Crystal record: Ir2CuZn4 (Cmmm)

Ir2CuZn4 was modelled from Ir2AuZn4 (Cmmm; itself a constructed crystal) by replacing Au by Cu.

Method
r2SCAN: meta-GGA DFT, gave the structure
PBEsol: plane-wave DFT, relaxed for itself
SevenNet-l3i5: machine-learned potential, relaxed for itself

Computing times, on virtual CPUs of a shared AMD EPYC server
Method | k-points | One run
r2SCAN | 7×7×8 | 67 s on 1 CPU
PBEsol | 7×7×8 | 31 s on 1 CPU
r2SCAN+SOC | 7×7×8 | 90 s on 2 CPUs
HSE06 | 6×6×7 | 56 s on 4 CPUs
SevenNet-l3i5 | n/a | under 1 s on 1 CPU
One run is the wall time to compute the 7-atom cell from scratch, at fixed geometry with those k-points, plus any analysis of its bands, orbitals and charges, which differs between methods.

The resistivity is only the part that phonons cause in a perfect, ordered crystal, by the Boltzmann equation with harmonic phonons and no thermal expansion. In tests, half of 74 compounds measured 1.1 to 2 times r2SCAN's value, or 1.2 to 2.1 times PBEsol's, in part from their defects. A quarter measured more, carbides often several times as much, and a few about a third less than was computed. Spin-orbit coupling is left out, and can matter with Ir: in tests with Ta, W, Re, Ir and Pt, leaving it out put the resistivity 4 to 36% low. The mean over directions is the inverse of the mean conductivity, and is near a polycrystal's value.

Structure
The crystal is orthorhombic (Cmmm). Its primitive cell in POSCAR format:
Ir2CuZn4
1.0
2.989 -4.1252 0
2.989 4.1252 0
0 0 4.1126
Zn Ir Cu
4 2 1
Direct
0 0.5 0.5
0.5 0 0.5
0.2073 0.2073 0
0.7927 0.7927 0
0.7229 0.2771 0
0.2771 0.7229 0
0.5 0.5 0.5

Properties
Method | Formation energy (eV/atom) | Volume per atom (Å³) | Resistivity from phonons at 300 K (mean over directions), in μΩ cm | Bulk modulus (GPa)
r2SCAN | −0.269 | 14.49 | 6.23 | n/a
PBEsol | −0.198 | 14.33 | 6.44 | 169
SevenNet-l3i5 | −0.260 | 15.09 | n/a | 162

It has no band gap in r2SCAN. It has none in HSE06 either.

Stability
At 0 K, r2SCAN finds no imaginary vibration in a supercell of 84 atoms.